Relaxed crystal structures

CsGaB2O5 (C2), relaxed in r2SCAN+rVV10:
{"group": "C2", "cell": {"a": 5.831, "b": 8.845, "c": 5.629, "beta": 103.58}, "sites": [["Cs", "2b", 0, 0.649, 0.5], ["Ga", "2a", 0, 0.0213, 0], ["B", "4c", -0.1493, 0.3016, 0.1287], ["O", "4c", -0.1403, 0.151, 0.1773], ["O", "2a", 0, 0.3705, 0], ["O", "4c", -0.3037, 0.3932, 0.2101]]}

CsGaB2O5 (Fdd2), relaxed in r2SCAN+rVV10:
{"group": "Fdd2", "cell": {"a": 8.97, "b": 7.175, "c": 17.835}, "sites": [["Cs", "8a", 0, 0, 0.59], ["Ga", "8a", 0, 0, 0.0289], ["B", "16b", 0.1396, 0.0199, 0.1682], ["O", "16b", 0.1596, 0.0072, 0.0929], ["O", "8a", 0, 0, 0.2019], ["O", "16b", 0.2584, 0.0505, 0.2148]]}

CsTaB2O6 (Cm), relaxed in r2SCAN+rVV10:
{"group": "Cm", "cell": {"a": 9.846, "b": 7.605, "c": 3.877, "beta": 90.77}, "sites": [["Cs", "2a", 0.624, 0, 0.611], ["Ta", "2a", 0.0068, 0, 0.1156], ["B", "4b", 0.2959, 0.1624, 0.1072], ["O", "2a", 0.0036, 0, 0.6097], ["O", "4b", 0.159, 0.1756, 0.114], ["O", "2a", 0.3624, 0, 0.1036], ["O", "4b", 0.3737, 0.3086, 0.1034]]}

CsTaB2O6 (Cc), relaxed in r2SCAN+rVV10:
{"group": "Cc", "cell": {"a": 12.294, "b": 7.536, "c": 7.683, "beta": 126.91}, "sites": [["Cs", "4a", 0, 0.0178, 0], ["Ta", "4a", 0.1157, 0.4972, 0.8694], ["B", "4a", 0.3256, 0.1602, 0.051], ["B", "4a", 0.3275, 0.165, 0.5928], ["O", "4a", 0.1186, 0.4568, 0.1167], ["O", "4a", 0.2464, 0.3055, 0.9548], ["O", "4a", 0.2512, 0.314, 0.5243], ["O", "4a", 0.2602, 0.0039, 0.5015], ["O", "4a", 0.4625, 0.1756, 0.1898], ["O", "4a", 0.4641, 0.1743, 0.7434]]}

CsSbB2O6 (Cc), relaxed in r2SCAN+rVV10:
{"group": "Cc", "cell": {"a": 11.763, "b": 7.354, "c": 7.511, "beta": 125.14}, "sites": [["Cs", "4a", 0, 0.0215, 0], ["Sb", "4a", 0.1, 0.4904, 0.8451], ["B", "4a", 0.3057, 0.1439, 0.0195], ["B", "4a", 0.326, 0.1902, 0.5919], ["O", "4a", 0.1043, 0.4266, 0.1013], ["O", "4a", 0.2141, 0.2757, 0.891], ["O", "4a", 0.2647, 0.356, 0.5357], ["O", "4a", 0.2538, 0.0343, 0.4786], ["O", "4a", 0.4415, 0.182, 0.172], ["O", "4a", 0.4628, 0.1867, 0.7643]]}

CsB2AsO6 (Ima2), relaxed in r2SCAN+rVV10:
{"group": "Ima2", "cell": {"a": 7.086, "b": 7.269, "c": 9.201}, "sites": [["Cs", "4b", 0.25, 0.0306, 0], ["B", "8c", 0.0241, 0.6676, 0.1687], ["As", "4a", 0, 0, 0.383], ["O", "4a", 0, 0, 0.7393], ["O", "4b", 0.25, 0.0686, 0.3778], ["O", "8c", 0.0388, 0.6771, 0.0207], ["O", "8c", 0.0412, 0.6717, 0.7408]]}
